Relaxed surfaces of SnMg2 (Fm-3m)

Miller indices refer to the conventional cell with roughly a = 6.7 Å. A slab's termination, or an adsorbate's site, needn't be the most stable one. Unless it was free, the lattice is the bulk crystal's, which may come from another functional.

A (111) slab (8 Mg and 4 Sn atoms), relaxed in r2SCAN+rVV10:
12
Lattice="4.7667 0 0 -2.3834 4.1281 0 0 0 27.942" pbc="T T F"
Mg 2.383 1.376 7.423
Sn 0 0 8.054
Mg 0 2.752 9.137
Mg 0 0 11.026
Sn 0 2.752 12.032
Mg 2.383 1.376 12.996
Mg 0 2.752 14.946
Sn 2.383 1.376 15.91
Mg 0 0 16.916
Mg 2.383 1.376 18.805
Sn 0 0 19.888
Mg 0 2.752 20.519

A (331) slab (20 Mg and 10 Sn atoms), relaxed in r2SCAN+rVV10:
30
Lattice="4.7667 0 0 2.3834 10.3888 0 0 0 29.012" pbc="T T F"
Mg 2.383 1.553 7.345
Sn 2.383 10.367 7.407
Mg 4.767 8.952 8.03
Sn 2.383 3.847 9.023
Mg 4.767 5.331 8.95
Mg 4.767 2.113 9.459
Mg 2.383 9.36 10.193
Sn 4.767 7.662 10.601
Mg 2.383 6.027 11.036
Mg 2.383 2.743 11.758
Sn 4.767 1.094 12.203
Mg 4.767 9.865 12.571
Mg 4.767 6.549 13.35
Sn 2.383 4.923 13.741
Mg 4.767 3.265 14.119
Mg 4.767 0.016 14.893
Sn 4.767 8.747 15.271
Mg 2.383 7.121 15.662
Mg 2.383 3.805 16.441
Sn 4.767 2.186 16.809
Mg 2.383 0.538 17.254
Mg 4.767 7.643 17.976
Sn 2.383 6.008 18.411
Mg 4.767 4.309 18.819
Mg 4.767 1.167 19.553
Sn 4.767 9.823 19.989
Mg 2.383 8.338 20.062
Mg 2.383 4.717 20.982
Sn 4.767 3.302 21.605
Mg 2.383 1.728 21.667

A (110) slab (28 Mg and 14 Sn atoms), relaxed in r2SCAN+rVV10:
42
Lattice="4.7667 0 0 0 13.4823 0 0 0 31.0035" pbc="T T F"
Sn 0 13.477 7.021
Mg 2.383 1.534 7.308
Mg 2.383 11.945 7.323
Mg 0 1.606 9.495
Sn 2.383 3.404 9.45
Sn 2.383 10.081 9.475
Mg 0 11.878 9.504
Mg 0 4.854 9.732
Mg 0 8.629 9.742
Mg 2.383 1.699 11.878
Mg 2.383 5.028 11.918
Sn 0 6.738 11.895
Mg 2.383 8.444 11.93
Mg 2.383 11.797 11.89
Sn 0 0.003 11.952
Mg 0 1.673 14.304
Sn 2.383 3.37 14.299
Mg 0 5.035 14.32
Mg 0 8.443 14.322
Sn 2.383 10.113 14.318
Mg 0 11.814 14.305
Sn 0 0 16.704
Mg 2.383 1.698 16.699
Mg 2.383 5.038 16.698
Sn 0 6.74 16.686
Mg 2.383 8.41 16.682
Mg 2.383 11.818 16.684
Mg 0 1.672 19.126
Sn 2.383 3.367 19.052
Mg 0 5.056 19.114
Mg 0 8.409 19.074
Sn 2.383 10.115 19.109
Mg 0 11.825 19.086
Mg 2.383 8.224 21.261
Mg 2.383 11.999 21.271
Mg 2.383 1.765 21.508
Mg 2.383 4.975 21.499
Sn 0 6.772 21.529
Sn 0 13.448 21.553
Mg 0 1.837 23.696
Mg 0 4.908 23.681
Sn 2.383 3.376 23.982

A (211) slab (20 Mg and 10 Sn atoms), relaxed in r2SCAN+rVV10:
30
Lattice="4.7667 0 0 0 11.676 0 0 0 26.7043" pbc="T T F"
Sn 2.397 4.103 7.04
Mg 2.397 1.261 7.377
Mg 0.014 5.736 7.723
Sn 0.014 0.029 8.437
Mg 0.014 2.928 8.56
Mg 0.014 8.921 8.67
Sn 2.397 7.699 9.672
Mg 2.397 4.723 9.87
Mg 2.397 10.733 9.893
Mg 0.014 6.767 11.248
Mg 0.014 0.958 11.262
Sn 0.014 3.883 11.327
Mg 2.397 8.748 12.556
Mg 2.397 2.914 12.666
Sn 2.397 11.664 12.697
Mg 0.014 4.866 14.018
Sn 0.014 7.792 13.987
Mg 0.014 10.707 14.127
Mg 2.397 1.012 15.436
Sn 2.397 3.897 15.357
Mg 2.397 6.822 15.421
Mg 0.014 3.057 16.814
Mg 0.014 8.723 16.791
Sn 0.014 0.081 17.012
Mg 2.397 10.535 18.014
Mg 2.397 4.852 18.124
Sn 2.397 7.751 18.247
Mg 2.397 2.043 18.96
Mg 0.014 6.519 19.306
Sn 0.014 3.677 19.644
